Relaxed structures from a DFT study of NF3 adsorbed on AlN(0001), with NH2 on three in four of the top Al atoms and NH3 on the rest

They can include metastable forms and reference structures, such as a clean host or a free molecule. Learned potentials proposed many of the starting structures, and made any amorphous part.

A slab (Al48F3H36N61), relaxed in r2SCAN+rVV10 with the first 57 atoms held:
148
Lattice="10.7517 0 0 -5.3759 9.3113 0 0 0 29" pbc="T T F"
H 1.787 0.009 5
H -0.886 1.552 5
H 1.786 3.095 5
H 7.163 3.113 5
H 4.49 4.656 5
H 1.787 6.216 5
H 7.163 6.199 5
H -0.885 7.759 5
H 1.787 9.303 5
N 7.169 0.002 6.022
N 4.48 1.552 6.023
N 9.854 1.552 6.022
N 1.793 3.106 6.022
N 7.169 3.103 6.022
N -0.896 4.656 6.023
N 4.478 4.656 6.022
N -3.583 6.209 6.023
N 1.793 6.206 6.022
N -0.897 7.76 6.023
N 4.48 7.759 6.023
N -3.583 9.31 6.023
Al 3.621 0.063 6.587
Al 0.896 1.552 6.617
Al 6.199 1.552 6.587
Al 3.62 3.041 6.587
Al -1.755 3.167 6.587
Al 0.823 4.656 6.587
Al 6.272 4.656 6.617
Al -1.755 6.144 6.587
Al 3.62 6.271 6.587
Al 0.896 7.76 6.617
Al 6.199 7.759 6.587
Al 3.621 9.248 6.587
N 3.584 0 8.482
N 8.96 0 8.482
N 0.896 1.552 8.482
N 6.272 1.552 8.482
N -1.792 3.104 8.482
N 3.584 3.104 8.482
N 0.896 4.656 8.482
N 6.272 4.656 8.482
N -1.792 6.207 8.482
N 3.584 6.207 8.482
N -4.48 7.759 8.482
N 0.896 7.759 8.482
Al 1.792 0 9.07
Al 7.168 0 9.07
Al -0.896 1.552 9.07
Al 4.48 1.552 9.07
Al 1.792 3.104 9.07
Al 7.168 3.104 9.07
Al -0.896 4.656 9.07
Al 4.48 4.656 9.07
Al -3.584 6.207 9.07
Al 1.792 6.207 9.07
Al -0.896 7.759 9.07
Al 4.48 7.759 9.07
N 1.791 0.007 10.945
N 7.163 6.203 10.945
N -0.889 7.757 10.945
N -0.893 1.549 10.951
N 4.481 1.554 10.958
N 1.787 3.103 10.951
N 7.169 3.108 10.952
N -0.894 4.654 10.958
N 4.483 4.652 10.951
N 1.794 6.213 10.951
N 4.478 7.759 10.958
N 1.788 9.31 10.952
Al 8.954 0.003 11.567
Al 0.895 1.554 11.581
Al 6.278 1.556 11.567
Al 3.576 3.107 11.567
Al 8.96 3.097 11.567
Al 0.903 4.662 11.567
Al 6.271 4.654 11.583
Al -1.798 6.212 11.553
Al 3.585 6.199 11.568
Al -4.474 7.762 11.552
Al 0.898 7.759 11.582
Al -1.792 9.304 11.552
N -1.805 6.212 13.428
N -4.47 7.768 13.426
N -1.788 9.298 13.426
N 0.895 1.554 13.459
N 6.275 1.564 13.451
N -1.783 3.096 13.452
N 3.564 3.099 13.452
N 0.901 4.676 13.452
N 6.27 4.654 13.462
N 3.598 6.193 13.453
N 0.898 7.759 13.462
N 3.572 9.308 13.452
Al 4.475 1.544 13.968
Al -0.9 4.665 13.971
Al 4.49 7.758 13.97
Al 1.802 0.004 14.057
Al 7.155 0.005 14.089
Al 9.859 1.538 14.09
Al 1.768 3.111 14.084
Al 7.179 3.113 14.089
Al 4.486 4.631 14.086
Al 1.81 6.225 14.086
Al 7.159 6.214 14.063
Al -0.897 7.749 14.064
N 1.874 0.102 15.917
N 7.003 0.056 15.933
N 9.892 1.383 15.934
N 4.421 1.462 15.898
N 1.578 3.164 15.927
N 7.298 3.218 15.933
N 4.535 4.439 15.929
N -0.941 4.75 15.902
N 7.038 6.232 15.924
N 1.951 6.362 15.928
N -0.852 7.636 15.924
N 4.584 7.751 15.902
H 1.017 0.559 16.227
H 5.208 0.878 16.209
H 3.515 1.02 16.164
H -1.841 4.36 16.212
H 7.061 5.264 16.241
H -0.871 5.754 16.174
H 5.419 7.189 16.175
H -0.027 8.143 16.243
H 4.695 8.725 16.213
H 4.513 2.411 16.271
H -0.167 4.192 16.272
H 3.713 7.359 16.27
H 7.178 0.919 16.424
H 9.059 1.101 16.428
H 7.96 2.637 16.425
H 1.789 4.034 16.395
H 3.678 4.186 16.4
H 2.6 5.748 16.4
H -2.931 6.662 16.403
H -1.617 8.095 16.405
H -3.521 8.517 16.391
H -0.347 2.074 16.466
H 1.9 2.396 16.499
H 6.442 3.311 16.465
H 5.049 5.091 16.506
H 1.13 6.481 16.506
H 1.973 8.579 16.465
N 2.578 1.207 18.759
F 1.254 0.853 18.931
F -2.163 9.296 18.851
F 2.877 1.766 19.993

A slab (Al48F3H36N61), relaxed in r2SCAN+rVV10 with the first 57 atoms held:
148
Lattice="10.7517 0 0 -5.3759 9.3113 0 0 0 29" pbc="T T F"
H 1.787 0.009 5
H -0.886 1.552 5
H 1.786 3.095 5
H 7.163 3.113 5
H 4.49 4.656 5
H 1.787 6.216 5
H 7.163 6.199 5
H -0.885 7.759 5
H 1.787 9.303 5
N 7.169 0.002 6.022
N 4.48 1.552 6.023
N 9.854 1.552 6.022
N 1.793 3.106 6.022
N 7.169 3.103 6.022
N -0.896 4.656 6.023
N 4.478 4.656 6.022
N -3.583 6.209 6.023
N 1.793 6.206 6.022
N -0.897 7.76 6.023
N 4.48 7.759 6.023
N -3.583 9.31 6.023
Al 3.621 0.063 6.587
Al 0.896 1.552 6.617
Al 6.199 1.552 6.587
Al 3.62 3.041 6.587
Al -1.755 3.167 6.587
Al 0.823 4.656 6.587
Al 6.272 4.656 6.617
Al -1.755 6.144 6.587
Al 3.62 6.271 6.587
Al 0.896 7.76 6.617
Al 6.199 7.759 6.587
Al 3.621 9.248 6.587
N 3.584 0 8.482
N 8.96 0 8.482
N 0.896 1.552 8.482
N 6.272 1.552 8.482
N -1.792 3.104 8.482
N 3.584 3.104 8.482
N 0.896 4.656 8.482
N 6.272 4.656 8.482
N -1.792 6.207 8.482
N 3.584 6.207 8.482
N -4.48 7.759 8.482
N 0.896 7.759 8.482
Al 1.792 0 9.07
Al 7.168 0 9.07
Al -0.896 1.552 9.07
Al 4.48 1.552 9.07
Al 1.792 3.104 9.07
Al 7.168 3.104 9.07
Al -0.896 4.656 9.07
Al 4.48 4.656 9.07
Al -3.584 6.207 9.07
Al 1.792 6.207 9.07
Al -0.896 7.759 9.07
Al 4.48 7.759 9.07
N 1.791 0.007 10.945
N 7.163 6.203 10.945
N -0.889 7.756 10.945
N -0.893 1.549 10.951
N 4.481 1.554 10.958
N 1.787 3.103 10.951
N 7.169 3.108 10.952
N -0.895 4.654 10.958
N 4.483 4.652 10.951
N 1.794 6.212 10.951
N 4.478 7.759 10.958
N 1.788 9.31 10.952
Al 8.954 0.003 11.567
Al 0.895 1.554 11.581
Al 6.278 1.556 11.566
Al 3.576 3.107 11.566
Al 8.96 3.097 11.567
Al 0.903 4.662 11.567
Al 6.271 4.654 11.583
Al -1.798 6.211 11.553
Al 3.585 6.199 11.567
Al -4.474 7.762 11.552
Al 0.898 7.759 11.582
Al -1.792 9.304 11.552
N -1.805 6.212 13.428
N -4.47 7.767 13.427
N -1.788 9.298 13.426
N 0.895 1.554 13.459
N 6.276 1.564 13.45
N -1.783 3.095 13.452
N 3.564 3.099 13.451
N 0.902 4.675 13.452
N 6.27 4.654 13.462
N 3.598 6.193 13.453
N 0.898 7.759 13.461
N 3.572 9.308 13.452
Al 4.475 1.544 13.966
Al -0.9 4.665 13.97
Al 4.49 7.758 13.97
Al 1.802 0.004 14.057
Al 7.155 0.005 14.089
Al 9.858 1.538 14.089
Al 1.768 3.11 14.084
Al 7.179 3.113 14.089
Al 4.486 4.631 14.086
Al 1.81 6.225 14.086
Al 7.159 6.213 14.064
Al -0.897 7.749 14.064
N 1.874 0.101 15.917
N 7.004 0.057 15.933
N 9.892 1.384 15.934
N 4.421 1.464 15.897
N 1.578 3.165 15.927
N 7.298 3.217 15.933
N 4.533 4.438 15.929
N -0.941 4.749 15.902
N 7.037 6.23 15.925
N 1.951 6.362 15.928
N -0.851 7.636 15.925
N 4.583 7.751 15.902
H 1.019 0.562 16.227
H 5.207 0.881 16.209
H 3.515 1.022 16.163
H -1.841 4.36 16.212
H 7.061 5.262 16.241
H -0.871 5.754 16.175
H 5.417 7.188 16.175
H -0.027 8.144 16.243
H 4.694 8.725 16.213
H 4.513 2.414 16.267
H -0.167 4.191 16.272
H 3.712 7.359 16.27
H 7.177 0.921 16.423
H 9.06 1.101 16.429
H 7.961 2.637 16.424
H 1.786 4.037 16.392
H 3.675 4.186 16.399
H 2.599 5.749 16.401
H -2.934 6.661 16.405
H -1.617 8.093 16.405
H -3.524 8.518 16.392
H -0.348 2.075 16.466
H 1.902 2.4 16.503
H 6.443 3.309 16.466
H 5.047 5.09 16.506
H 1.129 6.484 16.505
H 1.975 8.581 16.466
F 3.382 0.037 18.787
N 2.615 1.185 18.759
F 1.35 0.687 18.996
F 2.923 1.752 19.987

A slab (Al48F3H36N61), relaxed in r2SCAN+rVV10 with the first 57 atoms held:
148
Lattice="10.7517 0 0 -5.3759 9.3113 0 0 0 29" pbc="T T F"
H 1.787 0.009 5
H -0.886 1.552 5
H 1.786 3.095 5
H 7.163 3.113 5
H 4.49 4.656 5
H 1.787 6.216 5
H 7.163 6.199 5
H -0.885 7.759 5
H 1.787 9.303 5
N 7.169 0.002 6.022
N 4.48 1.552 6.023
N 9.854 1.552 6.022
N 1.793 3.106 6.022
N 7.169 3.103 6.022
N -0.896 4.656 6.023
N 4.478 4.656 6.022
N -3.583 6.209 6.023
N 1.793 6.206 6.022
N -0.897 7.76 6.023
N 4.48 7.759 6.023
N -3.583 9.31 6.023
Al 3.621 0.063 6.587
Al 0.896 1.552 6.617
Al 6.199 1.552 6.587
Al 3.62 3.041 6.587
Al -1.755 3.167 6.587
Al 0.823 4.656 6.587
Al 6.272 4.656 6.617
Al -1.755 6.144 6.587
Al 3.62 6.271 6.587
Al 0.896 7.76 6.617
Al 6.199 7.759 6.587
Al 3.621 9.248 6.587
N 3.584 0 8.482
N 8.96 0 8.482
N 0.896 1.552 8.482
N 6.272 1.552 8.482
N -1.792 3.104 8.482
N 3.584 3.104 8.482
N 0.896 4.656 8.482
N 6.272 4.656 8.482
N -1.792 6.207 8.482
N 3.584 6.207 8.482
N -4.48 7.759 8.482
N 0.896 7.759 8.482
Al 1.792 0 9.07
Al 7.168 0 9.07
Al -0.896 1.552 9.07
Al 4.48 1.552 9.07
Al 1.792 3.104 9.07
Al 7.168 3.104 9.07
Al -0.896 4.656 9.07
Al 4.48 4.656 9.07
Al -3.584 6.207 9.07
Al 1.792 6.207 9.07
Al -0.896 7.759 9.07
Al 4.48 7.759 9.07
N 1.791 0.007 10.946
N 7.163 6.203 10.945
N -0.889 7.757 10.946
N -0.893 1.549 10.952
N 4.481 1.554 10.958
N 1.786 3.103 10.951
N 7.169 3.108 10.951
N -0.895 4.654 10.958
N 4.483 4.652 10.951
N 1.794 6.213 10.951
N 4.478 7.759 10.958
N 1.788 9.31 10.952
Al 8.954 0.003 11.567
Al 0.895 1.554 11.582
Al 6.278 1.556 11.567
Al 3.575 3.106 11.565
Al 8.96 3.097 11.568
Al 0.903 4.661 11.567
Al 6.272 4.654 11.581
Al -1.798 6.212 11.553
Al 3.585 6.199 11.566
Al -4.473 7.763 11.553
Al 0.898 7.759 11.582
Al -1.792 9.304 11.553
N 3.563 3.098 13.45
N -1.804 6.212 13.428
N -4.47 7.768 13.428
N -1.789 9.298 13.428
N 0.896 1.554 13.461
N 6.275 1.564 13.452
N -1.783 3.096 13.452
N 0.902 4.675 13.452
N 6.272 4.655 13.459
N 3.598 6.193 13.45
N 0.898 7.759 13.461
N 3.572 9.308 13.452
Al 4.474 1.545 13.969
Al -0.899 4.665 13.97
Al 4.49 7.758 13.969
Al 1.801 0.004 14.063
Al 7.155 0.005 14.089
Al 9.858 1.538 14.089
Al 1.768 3.11 14.084
Al 7.178 3.114 14.089
Al 4.486 4.631 14.078
Al 1.811 6.225 14.085
Al 7.159 6.213 14.063
Al -0.897 7.749 14.064
N 1.877 0.102 15.924
N 7.005 0.057 15.933
N 9.891 1.384 15.933
N 4.421 1.469 15.901
N 1.579 3.167 15.927
N 7.299 3.218 15.934
N 4.538 4.438 15.917
N -0.937 4.75 15.902
N 7.037 6.229 15.925
N 1.953 6.362 15.928
N -0.849 7.637 15.925
N 4.581 7.75 15.9
H 1.026 0.565 16.24
H 5.209 0.887 16.212
H 3.517 1.026 16.174
H -1.834 4.36 16.215
H 7.066 5.26 16.24
H -0.867 5.755 16.174
H 5.413 7.185 16.176
H -0.023 8.144 16.239
H 4.693 8.723 16.212
H 4.515 2.421 16.267
H -0.16 4.193 16.268
H 3.708 7.358 16.264
H 7.178 0.923 16.421
H 9.058 1.101 16.427
H 7.965 2.638 16.421
H 1.796 4.038 16.392
H 3.683 4.192 16.394
H 2.602 5.752 16.404
H -2.932 6.661 16.401
H -1.614 8.101 16.401
H -3.519 8.519 16.401
H -0.351 2.078 16.464
H 1.895 2.399 16.505
H 6.444 3.305 16.469
H 5.058 5.09 16.49
H 1.133 6.485 16.506
H 1.977 8.583 16.467
F 2.839 4.456 18.84
F 4.073 6.21 18.757
F 4.952 4.303 19.173
N 3.871 5.08 19.527

A slab (Al48F3H36N61), relaxed in r2SCAN+rVV10 with the first 57 atoms held:
148
Lattice="10.7517 0 0 -5.3759 9.3113 0 0 0 29" pbc="T T F"
H 1.787 0.009 5
H -0.886 1.552 5
H 1.786 3.095 5
H 7.163 3.113 5
H 4.49 4.656 5
H 1.787 6.216 5
H 7.163 6.199 5
H -0.885 7.759 5
H 1.787 9.303 5
N 7.169 0.002 6.022
N 4.48 1.552 6.023
N 9.854 1.552 6.022
N 1.793 3.106 6.022
N 7.169 3.103 6.022
N -0.896 4.656 6.023
N 4.478 4.656 6.022
N -3.583 6.209 6.023
N 1.793 6.206 6.022
N -0.897 7.76 6.023
N 4.48 7.759 6.023
N -3.583 9.31 6.023
Al 3.621 0.063 6.587
Al 0.896 1.552 6.617
Al 6.199 1.552 6.587
Al 3.62 3.041 6.587
Al -1.755 3.167 6.587
Al 0.823 4.656 6.587
Al 6.272 4.656 6.617
Al -1.755 6.144 6.587
Al 3.62 6.271 6.587
Al 0.896 7.76 6.617
Al 6.199 7.759 6.587
Al 3.621 9.248 6.587
N 3.584 0 8.482
N 8.96 0 8.482
N 0.896 1.552 8.482
N 6.272 1.552 8.482
N -1.792 3.104 8.482
N 3.584 3.104 8.482
N 0.896 4.656 8.482
N 6.272 4.656 8.482
N -1.792 6.207 8.482
N 3.584 6.207 8.482
N -4.48 7.759 8.482
N 0.896 7.759 8.482
Al 1.792 0 9.07
Al 7.168 0 9.07
Al -0.896 1.552 9.07
Al 4.48 1.552 9.07
Al 1.792 3.104 9.07
Al 7.168 3.104 9.07
Al -0.896 4.656 9.07
Al 4.48 4.656 9.07
Al -3.584 6.207 9.07
Al 1.792 6.207 9.07
Al -0.896 7.759 9.07
Al 4.48 7.759 9.07
N 1.791 0.007 10.945
N 7.163 6.203 10.945
N -0.889 7.757 10.945
N -0.892 1.549 10.951
N 4.48 1.554 10.958
N 1.787 3.103 10.951
N 7.169 3.108 10.952
N -0.894 4.654 10.958
N 4.483 4.651 10.951
N 1.794 6.212 10.951
N 4.478 7.759 10.958
N 1.787 9.31 10.951
Al 8.953 0.004 11.566
Al 0.895 1.554 11.582
Al 6.278 1.556 11.567
Al 3.576 3.107 11.567
Al 8.96 3.097 11.567
Al 0.903 4.661 11.567
Al 6.271 4.654 11.582
Al -1.797 6.211 11.553
Al 3.585 6.198 11.566
Al -4.473 7.763 11.552
Al 0.898 7.759 11.582
Al -1.792 9.304 11.553
N -1.804 6.212 13.427
N -4.47 7.768 13.426
N -1.789 9.298 13.428
N 3.572 9.308 13.45
N 0.896 1.554 13.461
N 6.275 1.564 13.452
N -1.783 3.095 13.452
N 3.565 3.099 13.453
N 0.902 4.675 13.453
N 6.27 4.654 13.46
N 3.598 6.192 13.451
N 0.898 7.758 13.462
Al 4.474 1.544 13.97
Al -0.899 4.664 13.97
Al 4.489 7.758 13.965
Al 1.802 0.005 14.062
Al 7.155 0.005 14.089
Al 9.859 1.537 14.089
Al 1.768 3.11 14.086
Al 7.179 3.113 14.09
Al 4.486 4.632 14.085
Al 1.81 6.224 14.086
Al 7.159 6.213 14.058
Al -0.897 7.749 14.064
N 1.879 0.097 15.924
N 7.006 0.055 15.933
N 9.89 1.379 15.933
N 4.422 1.464 15.902
N 1.58 3.162 15.928
N 7.297 3.219 15.934
N 4.535 4.443 15.928
N -0.939 4.747 15.902
N 7.046 6.235 15.92
N 1.953 6.36 15.928
N -0.851 7.635 15.925
N 4.583 7.749 15.895
H 1.026 0.555 16.244
H 5.21 0.881 16.211
H 3.518 1.021 16.175
H -1.839 4.357 16.212
H 7.062 5.267 16.239
H -0.868 5.75 16.177
H 5.421 7.191 16.163
H -0.022 8.137 16.241
H 4.693 8.723 16.208
H 4.517 2.413 16.273
H -0.165 4.188 16.269
H 3.715 7.352 16.265
H 7.176 0.918 16.425
H 9.054 1.1 16.423
H 7.957 2.638 16.428
H 1.789 4.029 16.402
H 3.679 4.184 16.398
H 2.601 5.745 16.398
H -2.903 6.651 16.378
H -1.612 8.099 16.407
H -3.519 8.508 16.388
H -0.353 2.073 16.466
H 1.885 2.389 16.504
H 6.442 3.316 16.465
H 5.044 5.094 16.511
H 1.132 6.479 16.507
H 1.977 8.579 16.465
N 6.26 7.492 18.731
F 5.534 6.319 18.858
F -3.208 7.058 18.993
F 5.941 8.14 19.912
